Relaxed structures from a DFT study of a Si dangling bond (backed by three O) near the interface of SiO2 on Si(110)

They can include metastable forms and reference structures, such as a clean host or a free molecule. Learned potentials proposed many of the starting structures, and made any amorphous part.

A periodic cell (H5O73Si152, charge -1), relaxed in r2SCAN:
230
Lattice="10.8886 0 0 0 11.5491 0 -0.1241 0.8352 31.0585" pbc="T T T"
Si 1.521 4.085 0.534
Si 1.5 0.308 0.607
Si 7.927 2.147 0.622
Si 7.956 6.079 0.639
Si 2.865 6.033 0.68
Si 1.437 7.889 0.653
Si 2.724 9.861 0.693
Si 6.632 0.195 0.821
Si 2.907 2.189 0.767
Si 6.676 4.124 0.845
Si 6.684 8.034 0.847
Si 8.082 9.917 0.775
Si 9.502 2.187 2.43
Si 0.026 4.105 2.431
Si 9.519 6.033 2.446
Si 0.011 0.284 2.487
Si -0.003 7.95 2.539
Si 9.536 9.897 2.608
Si 4.071 6.035 2.697
Si 3.992 9.875 2.685
Si 5.352 0.237 2.756
Si 4.057 2.196 2.786
Si 5.402 4.111 2.778
Si 5.386 7.988 2.771
Si 8.184 2.185 4.446
Si 1.293 0.272 4.499
Si 1.289 4.117 4.468
Si 8.189 6.034 4.454
Si 1.297 7.955 4.522
Si 8.183 9.889 4.55
Si 6.818 0.259 4.572
Si 2.638 2.195 4.612
Si 6.836 4.111 4.594
Si 2.654 6.035 4.555
Si 6.828 7.962 4.596
Si 2.637 9.888 4.573
Si 10.856 0.265 6.45
Si 9.5 2.187 6.413
Si 10.851 4.117 6.42
Si 9.497 6.042 6.423
Si 5.425 0.267 6.474
Si 4.058 2.195 6.488
Si 5.433 4.114 6.485
Si 4.058 6.035 6.456
Si 5.425 7.961 6.489
Si 10.857 7.959 6.465
Si 4.055 9.89 6.465
Si 9.507 9.889 6.485
Si 8.137 2.191 8.348
Si 1.337 4.117 8.349
Si 1.345 0.267 8.372
Si 6.774 0.267 8.398
Si 2.702 2.194 8.403
Si 6.778 4.117 8.406
Si 2.706 6.039 8.383
Si 8.134 6.045 8.355
Si 1.347 7.964 8.382
Si 6.771 7.967 8.418
Si 2.708 9.89 8.4
Si 8.134 9.89 8.397
Si 4.057 2.195 10.326
Si 9.506 2.192 10.27
Si -0.027 4.123 10.274
Si 5.419 4.119 10.327
Si 4.062 6.046 10.31
Si 9.504 6.051 10.273
Si -0.014 7.969 10.312
Si 5.422 7.971 10.349
Si 4.059 9.893 10.337
Si 9.511 9.891 10.306
Si -0.02 11.816 10.298
Si 5.418 11.818 10.321
Si 2.683 2.197 12.233
Si 8.146 2.193 12.196
Si 1.332 4.131 12.202
Si 6.791 4.125 12.237
Si 2.701 6.051 12.227
Si 8.15 6.053 12.202
Si 8.162 9.894 12.233
Si 1.332 11.815 12.234
Si 6.791 11.81 12.229
Si 1.337 7.976 12.253
Si 6.788 7.983 12.275
Si 2.702 9.897 12.269
Si 4.074 2.185 14.126
Si 9.524 2.193 14.1
Si -0.023 4.125 14.126
Si 4.088 6.07 14.132
Si 9.504 6.062 14.12
Si 5.423 11.823 14.144
Si 5.416 4.115 14.153
Si -0.016 7.978 14.192
Si 5.422 7.996 14.213
Si 4.041 9.905 14.223
Si 9.502 9.892 14.171
Si -0.018 11.816 14.167
Si 8.212 2.202 16.031
Si 1.462 4.109 15.957
Si 2.721 6.069 16.028
Si 8.078 6.056 15.987
Si 2.776 2.168 16.07
Si 6.787 4.099 16.061
Si 8.084 9.909 16.056
Si 1.328 11.851 16.11
Si 6.785 11.856 16.055
Si 1.306 7.972 16.159
Si 6.709 7.992 16.199
Si 2.679 9.902 16.181
Si 9.505 5.943 17.807
Si 9.633 2.333 17.935
Si 0.175 4.194 17.858
Si 4.125 2.184 18.015
Si 5.458 4.116 18.019
Si 4.03 5.99 17.969
Si 10.687 7.964 18.009
Si 9.424 9.965 17.959
Si -0.044 11.825 18.047
Si 5.465 11.8 18.003
Si 5.29 7.939 18.172
Si 3.998 9.978 18.172
O 8.592 2.775 19.141
O 8.588 5.526 19.122
H 3.218 2.19 19.203
O 1.001 4.334 19.295
O 3.082 5.956 19.312
O 6.452 11.722 19.317
O 6.371 4.142 19.4
O 8.543 10.091 19.352
O 0.864 11.611 19.405
O 6.083 7.655 19.605
O 3.133 10.293 19.553
Si 7.958 4.154 19.721
Si 1.901 5.33 20.213
Si 0.276 7.921 20.3
Si 7.442 10.855 20.256
Si 1.768 10.663 20.366
O 1.024 6.558 20.791
O 1.061 9.264 20.753
H 9.837 7.945 20.939
Si 6.11 8.189 21.133
O 6.652 9.71 21.076
O 8.3 4.152 21.271
O 8.104 11.897 21.293
O 2.512 4.51 21.447
O 1.953 11.459 21.745
O 4.631 8.225 21.802
O 6.996 7.213 22.091
O 3.099 2.096 22.353
O 4.962 3.97 22.351
Si 3.367 3.682 22.516
Si 8.736 4.609 22.741
Si 7.708 0.817 22.799
O 6.623 2.01 22.781
O 9.19 6.17 22.822
Si 2.093 0.979 22.952
O 9.974 3.716 23.24
Si 8.099 7.285 23.301
O 0.72 1.694 23.426
Si 6.092 3.403 23.387
Si 4.457 8.342 23.416
O 8.419 8.868 23.485
O 7.016 11.133 23.525
O 9.047 1.266 23.557
O 7.373 4.371 23.603
O 3.211 9.286 23.775
Si 10.216 2.285 23.968
O 2.935 4.047 24.041
O 4.113 6.86 24.002
O 5.834 8.91 24.05
Si 7.235 9.727 24.265
O 2.708 11.785 24.252
O 0.805 10.111 24.63
H 0.346 9.277 24.745
O 5.338 3.274 24.822
Si 2.408 10.276 24.779
O 7.811 6.83 24.851
Si 3.89 3.79 25.338
Si 3.6 6.691 25.536
O 10.137 2.535 25.573
O 1.992 6.942 25.621
O 7.593 9.968 25.799
O 10.284 7.163 25.911
O 9.088 4.883 26.123
O 3.986 5.221 26.096
Si 8.808 6.477 26.08
O 3.241 2.674 26.291
O 2.891 10.025 26.305
O 4.354 7.826 26.378
Si 9.467 3.435 26.741
Si 0.804 7.033 26.71
Si 6.729 11.116 26.752
O 5.367 10.205 27.046
Si 4.107 9.272 27.083
O 8.131 2.809 27.409
O 8.143 7.028 27.439
O 1.366 1.298 27.578
Si 2.644 2.268 27.722
O 0.875 5.759 27.677
O 1.017 8.307 27.666
O 10.483 3.576 28
O 7.449 10.878 28.267
O 9.862 12.02 28.35
O 2.181 3.622 28.495
O 9.69 9.42 28.487
O 3.733 1.476 28.623
Si 0.8 4.455 28.603
O 3.814 8.849 28.636
O 7.387 4.948 28.734
Si 0.532 12.112 28.749
Si 7.452 3.348 28.772
Si 7.417 6.548 28.789
Si 0.358 9.178 28.84
O 5.924 2.853 28.874
O 5.904 7.122 28.879
O 1.118 10.609 28.932
Si 8.905 10.797 28.862
Si 4.743 7.973 29.628
Si 4.802 2.044 29.688
O 8.305 2.899 30.094
O 8.297 6.984 30.096
O 0.675 1.331 30.176
O 0.562 4.856 30.156
O 0.485 8.486 30.299
O 3.766 6.957 30.441
O 8.896 10.861 30.492
O 5.514 0.88 30.554
H 3.544 10.701 30.613
O 4.001 3.021 30.707
O 5.484 8.975 30.659
H 5.584 5.018 30.78

A periodic cell (H5O73Si152, net moment 1 μB), relaxed in r2SCAN:
230
Lattice="10.8886 0 0 0 11.5491 0 -0.1241 0.8352 31.0585" pbc="T T T"
Si 1.526 4.098 0.53
Si 1.506 0.317 0.608
Si 7.93 2.157 0.62
Si 7.964 6.08 0.636
Si 2.87 6.047 0.677
Si 1.442 7.899 0.67
Si 2.729 9.869 0.701
Si 6.633 0.207 0.83
Si 2.911 2.201 0.763
Si 6.676 4.132 0.843
Si 8.076 9.926 0.806
Si 6.694 8.035 0.855
Si 9.507 2.199 2.427
Si 0.034 4.114 2.43
Si 9.524 6.039 2.446
Si 0.018 0.297 2.488
Si -0.001 7.957 2.548
Si 9.547 9.908 2.62
Si 4.075 6.04 2.695
Si 3.997 9.883 2.69
Si 5.351 0.248 2.76
Si 4.056 2.206 2.785
Si 5.404 4.118 2.778
Si 5.387 7.993 2.772
Si 8.188 2.194 4.445
Si 1.297 0.28 4.502
Si 1.291 4.125 4.47
Si 8.192 6.04 4.454
Si 1.302 7.963 4.528
Si 6.821 0.269 4.573
Si 2.64 2.204 4.614
Si 6.839 4.119 4.594
Si 2.658 6.042 4.554
Si 6.832 7.969 4.596
Si 2.64 9.896 4.576
Si 8.185 9.899 4.554
Si 9.502 2.194 6.414
Si 10.852 4.124 6.422
Si 9.499 6.048 6.425
Si 5.427 0.275 6.476
Si 10.858 0.273 6.451
Si 4.06 2.201 6.49
Si 5.436 4.121 6.486
Si 4.061 6.041 6.457
Si 5.428 7.968 6.488
Si 10.858 7.966 6.469
Si 4.058 9.896 6.467
Si 9.509 9.895 6.489
Si 8.137 2.196 8.349
Si 1.346 0.271 8.374
Si 6.775 0.272 8.401
Si 2.703 2.199 8.405
Si 1.338 4.122 8.352
Si 6.779 4.121 8.408
Si 2.707 6.044 8.383
Si 8.134 6.049 8.357
Si 1.347 7.968 8.386
Si 6.772 7.971 8.419
Si 2.708 9.895 8.402
Si 8.134 9.895 8.399
Si 4.056 2.197 10.329
Si 9.505 2.194 10.272
Si -0.027 4.125 10.277
Si 5.418 4.122 10.329
Si 4.06 6.047 10.314
Si 9.502 6.051 10.277
Si -0.015 7.97 10.315
Si 5.42 7.972 10.349
Si 4.058 9.894 10.34
Si 9.51 9.892 10.31
Si -0.021 11.818 10.299
Si 5.417 11.82 10.324
Si 2.68 2.195 12.237
Si 8.142 2.192 12.198
Si 1.33 4.129 12.207
Si 6.788 4.123 12.242
Si 2.698 6.05 12.23
Si 8.146 6.052 12.206
Si 8.158 9.893 12.237
Si 1.329 11.812 12.237
Si 6.788 11.808 12.234
Si 1.335 7.974 12.258
Si 6.785 7.981 12.276
Si 2.699 9.897 12.271
Si 4.069 2.18 14.132
Si 9.519 2.189 14.102
Si -0.027 4.121 14.13
Si 4.082 6.065 14.137
Si 9.5 6.057 14.127
Si 5.412 4.11 14.157
Si -0.021 7.973 14.196
Si 5.417 7.991 14.212
Si 4.037 9.901 14.225
Si 9.498 9.888 14.175
Si -0.023 11.813 14.168
Si 5.419 11.819 14.151
Si 8.208 2.197 16.033
Si 1.456 4.103 15.964
Si 8.073 6.049 15.994
Si 2.715 6.062 16.034
Si 2.769 2.161 16.075
Si 6.782 4.092 16.066
Si 8.079 9.903 16.06
Si 1.322 11.845 16.112
Si 6.782 11.851 16.064
Si 1.3 7.965 16.163
Si 6.705 7.986 16.196
Si 2.67 9.896 16.18
Si 9.5 5.937 17.817
Si 9.63 2.326 17.936
Si 0.171 4.189 17.866
Si 4.117 2.178 18.021
Si 5.452 4.108 18.023
Si 4.026 5.983 17.974
Si 10.681 7.959 18.015
Si 9.416 9.958 17.965
Si -0.051 11.818 18.049
Si 5.457 11.795 18.009
Si 5.283 7.936 18.162
Si 3.99 9.972 18.167
O 8.582 2.759 19.141
O 8.585 5.515 19.134
H 3.21 2.184 19.209
O 0.997 4.333 19.303
O 3.085 5.949 19.324
O 6.43 11.707 19.337
O 6.364 4.133 19.407
O 8.53 10.082 19.358
O 0.858 11.606 19.409
O 6.09 7.664 19.594
O 3.128 10.282 19.553
Si 7.951 4.139 19.719
Si 1.898 5.329 20.218
Si 0.277 7.921 20.303
Si 7.431 10.842 20.262
Si 1.766 10.659 20.364
O 1.025 6.559 20.8
O 1.057 9.265 20.769
H 9.838 7.946 20.945
Si 6.104 8.18 21.122
O 6.656 9.701 21.109
O 8.294 4.125 21.273
O 8.094 11.881 21.307
O 2.503 4.51 21.46
O 1.962 11.463 21.741
O 4.62 8.218 21.787
O 6.975 7.198 22.093
O 3.113 2.101 22.374
O 4.962 3.987 22.362
Si 3.366 3.691 22.524
Si 8.74 4.602 22.73
Si 7.711 0.835 22.797
O 6.617 2.016 22.788
O 9.193 6.165 22.8
Si 2.096 0.981 22.945
O 9.985 3.727 23.243
Si 8.1 7.269 23.277
O 0.724 1.696 23.424
Si 6.093 3.417 23.388
Si 4.442 8.337 23.395
O 8.415 8.864 23.44
O 9.046 1.283 23.559
O 7.382 4.375 23.607
O 7.03 11.172 23.589
O 3.196 9.274 23.769
Si 10.226 2.296 23.966
O 4.126 6.861 24.003
O 5.816 8.931 24.032
O 2.942 4.057 24.055
Si 7.23 9.71 24.199
O 2.694 11.777 24.253
H 0.359 9.223 24.629
O 0.782 10.083 24.618
O 5.349 3.273 24.83
O 7.827 6.848 24.839
Si 2.382 10.267 24.758
Si 3.901 3.798 25.346
Si 3.614 6.696 25.535
O 10.139 2.537 25.574
O 2.009 6.957 25.629
O 7.607 9.898 25.764
O 10.292 7.162 25.91
O 9.08 4.883 26.125
O 4.006 5.232 26.103
Si 8.814 6.478 26.074
O 3.261 2.68 26.303
O 2.86 10.023 26.293
O 4.371 7.848 26.368
Si 9.467 3.436 26.74
Si 0.811 7.027 26.71
Si 6.787 10.89 26.782
O 5.312 10.284 26.961
Si 4.072 9.28 27.064
O 8.126 2.792 27.397
O 8.14 7.039 27.428
O 1.37 1.297 27.57
Si 2.647 2.268 27.727
O 0.881 5.74 27.657
O 1.025 8.29 27.683
O 10.472 3.576 28.007
O 7.475 10.848 28.254
O 9.864 12.016 28.348
O 2.175 3.615 28.503
O 9.694 9.412 28.497
O 3.735 1.469 28.624
Si 0.795 4.453 28.606
O 3.858 8.9 28.626
O 7.373 4.947 28.7
Si 0.542 12.113 28.746
O 5.924 2.832 28.845
Si 7.446 3.348 28.762
Si 7.415 6.546 28.778
O 5.907 7.14 28.858
Si 0.368 9.169 28.851
O 1.118 10.605 28.917
Si 8.94 10.792 28.89
Si 4.76 7.993 29.628
Si 4.804 2.045 29.69
O 8.297 2.906 30.083
O 8.294 6.976 30.085
O 0.674 1.325 30.173
O 0.561 4.87 30.152
O 0.484 8.497 30.314
O 3.761 6.994 30.426
O 5.53 0.882 30.546
O 8.87 10.873 30.499
O 5.516 8.992 30.645
H 3.546 10.704 30.617
O 4.01 3.027 30.703
H 5.591 5.03 30.772

A periodic cell (H5O73Si152, charge +1), relaxed in r2SCAN:
230
Lattice="10.8886 0 0 0 11.5491 0 -0.1241 0.8352 31.0585" pbc="T T T"
Si 1.475 0.331 0.614
Si 7.93 2.243 0.587
Si 1.509 4.119 0.558
Si 6.666 0.263 0.743
Si 7.956 6.138 0.651
Si 1.518 7.929 0.712
Si 2.756 9.922 0.735
Si 2.883 2.221 0.764
Si 2.866 6.048 0.78
Si 8.079 9.94 0.813
Si 6.664 4.192 0.854
Si 6.68 8.078 0.934
Si 9.497 2.239 2.416
Si 0.023 4.146 2.445
Si 9.529 6.08 2.445
Si 0.01 0.339 2.501
Si 10.875 8.01 2.521
Si 9.535 9.957 2.635
Si 5.395 0.278 2.712
Si 4.02 9.93 2.713
Si 4.057 2.212 2.773
Si 5.403 4.13 2.795
Si 4.09 6.047 2.757
Si 5.372 8.015 2.831
Si 8.193 2.219 4.447
Si 1.293 0.314 4.513
Si 1.289 4.147 4.48
Si 8.188 6.07 4.456
Si 1.298 8.001 4.511
Si 6.82 0.303 4.565
Si 2.648 2.228 4.614
Si 6.846 4.139 4.6
Si 2.641 6.07 4.579
Si 6.835 7.999 4.63
Si 2.64 9.934 4.584
Si 8.18 9.932 4.57
Si 9.5 2.217 6.42
Si 10.85 4.144 6.43
Si 9.502 6.073 6.425
Si 5.421 0.301 6.471
Si 10.856 0.299 6.463
Si 4.057 2.228 6.495
Si 5.431 4.148 6.487
Si 4.053 6.068 6.472
Si 5.42 7.994 6.51
Si 10.856 7.996 6.46
Si 4.052 9.924 6.479
Si 9.507 9.923 6.499
Si 1.342 0.294 8.385
Si 6.767 0.294 8.401
Si 2.697 2.222 8.41
Si 8.129 2.218 8.351
Si 1.332 4.143 8.361
Si 6.774 4.145 8.409
Si 2.697 6.066 8.393
Si 8.13 6.073 8.359
Si 1.34 7.992 8.385
Si 6.767 7.993 8.433
Si 2.701 9.918 8.412
Si 8.127 9.918 8.406
Si -0.031 0.289 10.306
Si 5.407 0.289 10.327
Si 4.049 2.216 10.333
Si 9.494 2.212 10.275
Si -0.038 4.143 10.282
Si 5.41 4.142 10.328
Si 4.051 6.067 10.317
Si 9.495 6.071 10.283
Si -0.026 7.992 10.315
Si 4.049 9.913 10.349
Si 9.501 9.913 10.317
Si 5.411 7.991 10.357
Si 2.67 2.211 12.239
Si 8.128 2.206 12.199
Si 1.318 4.144 12.212
Si 6.778 4.139 12.238
Si 2.683 6.066 12.226
Si 8.135 6.068 12.213
Si 8.145 9.911 12.241
Si 1.319 11.83 12.244
Si 6.775 11.824 12.242
Si 1.323 7.992 12.259
Si 6.776 7.998 12.281
Si 2.687 9.914 12.279
Si 4.055 2.189 14.136
Si 9.502 2.2 14.103
Si -0.044 4.13 14.132
Si 5.395 4.121 14.147
Si 4.07 6.078 14.124
Si 9.488 6.07 14.137
Si -0.038 7.99 14.195
Si 5.403 8.005 14.21
Si 4.024 9.915 14.235
Si 9.484 9.905 14.178
Si -0.038 11.827 14.173
Si 5.408 11.831 14.165
Si 8.193 2.206 16.037
Si 1.436 4.106 15.965
Si 2.685 6.072 16.003
Si 8.06 6.056 16.007
Si 2.75 2.164 16.077
Si 6.765 4.102 16.052
Si 8.07 9.917 16.067
Si 1.298 11.853 16.123
Si 6.766 11.86 16.089
Si 1.283 7.978 16.161
Si 6.699 8.001 16.185
Si 2.652 9.911 16.19
Si 9.483 5.929 17.836
Si 9.613 2.327 17.942
Si 0.161 4.186 17.874
Si 4.001 6.009 17.924
Si 4.096 2.187 18.024
Si 5.412 4.124 17.987
Si 10.666 7.954 18.016
Si 9.397 9.954 17.982
Si 5.447 11.807 18.048
Si 5.256 7.956 18.121
Si -0.071 11.817 18.067
Si 3.966 9.99 18.183
O 8.552 2.752 19.142
H 3.19 2.209 19.212
O 8.585 5.502 19.169
O 1.004 4.326 19.306
O 3.043 6.019 19.265
O 6.325 4.153 19.369
O 8.502 10.064 19.377
O 0.835 11.605 19.436
O 6.413 11.709 19.391
O 6.054 7.663 19.559
O 3.102 10.27 19.583
Si 7.903 4.13 19.702
Si 1.91 5.347 20.186
Si 0.263 7.897 20.298
Si 7.409 10.815 20.292
Si 1.732 10.641 20.381
O 1.021 6.545 20.813
O 1.018 9.25 20.792
H 9.82 7.904 20.937
Si 6.083 8.141 21.087
O 6.622 9.668 21.134
O 8.152 4.079 21.278
O 2.612 4.55 21.394
O 8.09 11.797 21.387
O 4.631 8.15 21.821
O 1.89 11.411 21.797
O 6.976 7.116 22.005
O 3.086 2.086 22.22
Si 3.415 3.656 22.437
O 5.026 3.901 22.364
Si 8.721 4.516 22.694
O 9.199 6.072 22.765
Si 7.766 0.764 22.88
Si 2.132 0.991 22.923
O 6.64 1.909 22.892
O 10.015 3.66 23.106
Si 8.125 7.213 23.141
O 8.48 8.798 23.245
Si 6.119 3.333 23.432
Si 4.5 8.296 23.424
O 0.789 1.681 23.53
O 9.121 1.236 23.6
O 7.432 4.27 23.675
O 3.336 9.323 23.816
O 7.166 11.109 23.764
Si 10.263 2.309 23.96
O 2.945 3.966 23.966
O 5.921 8.828 24.039
O 4.1 6.852 24.059
Si 7.355 9.585 24.144
H 0.551 9.812 24.238
O 2.861 11.843 24.198
O 7.816 6.87 24.745
Si 2.643 10.371 24.833
O 5.329 3.206 24.851
O 1.072 10.009 25.021
Si 3.843 3.69 25.292
O 1.775 6.711 25.448
O 10.096 2.728 25.533
Si 3.397 6.546 25.487
O 7.965 9.505 25.661
Si 8.751 6.624 26.023
O 3.877 5.115 26.056
O 10.175 7.361 26.057
O 3.156 2.587 26.232
O 9 5.071 26.269
O 3.326 10.244 26.307
O 3.898 7.62 26.554
Si 9.422 3.555 26.743
Si 0.778 7.076 26.668
O 5.705 9.327 26.882
Si 7.258 9.162 27.039
Si 4.123 9.097 27.11
O 7.806 7.453 27.325
O 8.073 2.893 27.357
O 1.291 8.342 27.536
O 1.268 1.349 27.6
Si 2.57 2.302 27.699
O 0.743 5.87 27.723
O 10.422 3.651 28.008
O 7.659 10.116 28.253
O 2.129 3.701 28.402
O 9.833 11.806 28.362
O 7.364 5.116 28.484
O 9.961 9.196 28.543
O 3.694 1.559 28.602
Si 0.753 4.528 28.606
Si 7.384 3.494 28.7
O 3.864 9.036 28.704
O 5.851 3.025 28.808
Si 7.281 6.66 28.814
Si 0.671 9.124 28.803
Si 0.507 12.076 28.759
O 5.789 7.219 28.904
Si 9.075 10.487 28.938
O 1.243 10.632 28.881
Si 4.775 2.151 29.648
Si 4.679 8.087 29.74
O 8.246 3.119 30.024
O 8.232 7.073 30.042
O 0.583 1.274 30.194
O 0.559 4.892 30.167
O 0.836 8.425 30.237
O 5.575 0.988 30.441
O 3.708 7.051 30.486
O 8.906 10.666 30.517
H 3.566 10.78 30.644
O 3.977 3.086 30.694
H 5.613 5.092 30.747
O 5.493 9.05 30.726

A periodic cell (H5O73Si152, charge -1), relaxed in r2SCAN:
230
Lattice="10.8886 0 0 0 11.5491 0 -0.1241 0.8352 31.0585" pbc="T T T"
Si 1.512 4.075 0.542
Si 1.49 0.293 0.62
Si 7.912 2.132 0.628
Si 7.946 6.054 0.647
Si 2.855 6.024 0.687
Si 1.425 7.875 0.68
Si 2.712 9.844 0.714
Si 6.614 0.181 0.833
Si 2.895 2.176 0.773
Si 8.061 9.901 0.816
Si 6.656 4.106 0.852
Si 6.678 8.011 0.865
Si 9.488 2.171 2.433
Si 0.016 4.086 2.438
Si -0.001 0.269 2.496
Si 9.505 6.01 2.454
Si 10.869 7.928 2.556
Si 9.528 9.88 2.63
Si 4.058 6.013 2.703
Si 3.98 9.856 2.701
Si 5.335 0.22 2.766
Si 4.039 2.177 2.793
Si 5.386 4.089 2.787
Si 5.371 7.965 2.781
Si 1.282 0.254 4.507
Si 8.172 2.168 4.453
Si 1.277 4.099 4.476
Si 8.175 6.014 4.462
Si 1.286 7.936 4.533
Si 6.806 0.244 4.578
Si 2.624 2.177 4.623
Si 6.824 4.094 4.6
Si 2.641 6.015 4.563
Si 6.817 7.944 4.604
Si 2.623 9.869 4.587
Si 8.168 9.872 4.564
Si 9.492 2.177 6.417
Si 10.842 4.104 6.428
Si 9.489 6.03 6.428
Si 5.417 0.257 6.483
Si 10.847 0.253 6.458
Si 4.051 2.187 6.494
Si 5.425 4.104 6.494
Si 4.052 6.027 6.461
Si 10.847 7.945 6.475
Si 5.418 7.951 6.498
Si 4.049 9.882 6.472
Si 9.5 9.878 6.494
Si 1.336 4.117 8.349
Si 1.344 0.266 8.373
Si 6.773 0.267 8.401
Si 2.697 2.192 8.409
Si 8.132 2.188 8.353
Si 6.776 4.116 8.408
Si 2.702 6.036 8.388
Si 8.129 6.042 8.361
Si 1.345 7.964 8.386
Si 6.77 7.967 8.421
Si 2.704 9.888 8.408
Si 8.131 9.888 8.407
Si 4.062 2.203 10.324
Si 9.512 2.2 10.267
Si -0.025 4.128 10.276
Si 5.421 4.125 10.329
Si 4.067 6.054 10.308
Si 9.509 6.059 10.272
Si -0.011 7.975 10.316
Si 4.066 9.9 10.335
Si 9.519 9.899 10.307
Si -0.016 11.823 10.301
Si 5.421 11.824 10.325
Si 5.424 7.976 10.352
Si 2.692 2.212 12.233
Si 8.154 2.208 12.194
Si 1.342 4.148 12.198
Si 6.8 4.142 12.232
Si 2.71 6.065 12.227
Si 8.157 6.067 12.202
Si 1.348 7.992 12.25
Si 8.17 9.909 12.234
Si 1.343 11.832 12.231
Si 6.801 11.827 12.228
Si 6.798 8 12.27
Si 2.71 9.911 12.268
Si 4.088 2.208 14.123
Si 9.539 2.216 14.092
Si -0.01 4.147 14.122
Si 5.429 4.138 14.149
Si 4.102 6.094 14.128
Si 9.518 6.084 14.117
Si 5.437 11.845 14.146
Si -0.005 7.998 14.188
Si 5.435 8.019 14.207
Si 4.056 9.929 14.217
Si 9.517 9.915 14.167
Si -0.005 11.838 14.163
Si 8.23 2.226 16.025
Si 1.478 4.133 15.951
Si 2.735 6.093 16.025
Si 8.095 6.08 15.987
Si 2.79 2.191 16.066
Si 6.806 4.123 16.052
Si 8.099 9.933 16.053
Si 1.342 11.875 16.104
Si 6.801 11.881 16.058
Si 1.321 7.996 16.151
Si 6.726 8.016 16.189
Si 2.691 9.926 16.172
Si 9.52 5.962 17.808
Si 9.651 2.354 17.924
Si 0.191 4.215 17.85
Si 4.139 2.208 18.01
Si 5.476 4.136 18.005
Si 4.046 6.007 17.962
Si 10.701 7.986 18.001
Si 9.435 9.986 17.956
Si -0.031 11.845 18.04
Si 5.474 11.82 18.002
Si 5.301 7.961 18.15
Si 4.008 9.998 18.157
O 8.609 2.784 19.139
O 8.617 5.54 19.139
H 3.238 2.22 19.203
O 1.014 4.357 19.294
O 3.118 5.96 19.325
O 6.44 11.726 19.34
O 6.387 4.163 19.394
O 8.546 10.102 19.354
O 0.875 11.636 19.408
O 6.1 7.681 19.592
O 3.145 10.305 19.55
Si 7.972 4.164 19.708
Si 1.918 5.35 20.206
Si 0.295 7.94 20.284
Si 7.442 10.855 20.254
Si 1.779 10.679 20.353
O 1.052 6.584 20.79
O 1.068 9.287 20.76
H 9.86 7.956 20.939
Si 6.114 8.194 21.116
O 6.671 9.713 21.109
O 8.293 4.142 21.271
O 8.101 11.888 21.312
O 2.507 4.525 21.457
O 1.969 11.471 21.742
O 4.631 8.232 21.789
O 6.98 7.21 22.095
O 3.11 2.111 22.378
O 4.961 3.992 22.363
Si 3.364 3.702 22.52
Si 8.738 4.606 22.729
Si 7.71 0.837 22.798
O 6.613 2.016 22.792
O 9.193 6.168 22.811
Si 2.096 0.987 22.945
O 9.981 3.728 23.245
Si 8.1 7.274 23.282
O 0.721 1.698 23.429
Si 6.091 3.418 23.388
Si 4.446 8.343 23.395
O 8.418 8.867 23.453
O 9.042 1.286 23.566
O 7.381 4.375 23.608
O 7.03 11.174 23.593
O 3.201 9.281 23.771
Si 10.223 2.299 23.969
O 4.121 6.865 23.999
O 5.818 8.933 24.041
O 2.939 4.066 24.052
Si 7.231 9.714 24.205
O 2.694 11.783 24.255
H 0.367 9.222 24.618
O 0.785 10.085 24.616
O 5.343 3.274 24.83
O 7.818 6.847 24.842
Si 2.385 10.273 24.759
Si 3.893 3.797 25.344
Si 3.603 6.695 25.53
O 10.135 2.538 25.577
O 1.997 6.949 25.623
O 7.606 9.903 25.77
O 10.28 7.149 25.916
O 9.062 4.874 26.129
O 4 5.232 26.1
Si 8.799 6.47 26.081
O 3.248 2.678 26.297
O 2.858 10.026 26.295
O 4.359 7.846 26.363
Si 9.455 3.429 26.746
Si 0.803 7.016 26.711
Si 6.781 10.885 26.795
O 5.309 10.272 26.968
Si 4.064 9.273 27.07
O 8.118 2.777 27.401
O 8.123 7.028 27.433
O 1.359 1.287 27.569
Si 2.638 2.258 27.724
O 0.877 5.729 27.656
O 1.018 8.281 27.678
O 10.461 3.571 28.009
O 7.47 10.837 28.264
O 9.856 12.001 28.355
O 2.167 3.605 28.497
O 9.688 9.4 28.498
O 3.729 1.455 28.612
Si 0.788 4.443 28.611
O 3.847 8.885 28.628
O 7.358 4.93 28.69
Si 0.536 12.1 28.75
O 5.91 2.814 28.845
Si 7.433 3.331 28.768
Si 7.396 6.529 28.785
O 5.886 7.118 28.855
Si 0.363 9.155 28.853
O 1.113 10.592 28.91
Si 8.934 10.777 28.903
Si 4.743 7.972 29.634
Si 4.79 2.025 29.692
O 8.284 2.891 30.087
O 8.274 6.954 30.09
O 0.672 1.309 30.174
O 0.554 4.856 30.153
O 0.479 8.479 30.31
O 3.74 6.976 30.425
O 5.516 0.858 30.541
O 8.862 10.85 30.508
O 5.506 8.969 30.646
H 3.525 10.678 30.626
O 3.988 3.001 30.7
H 5.577 5.003 30.774
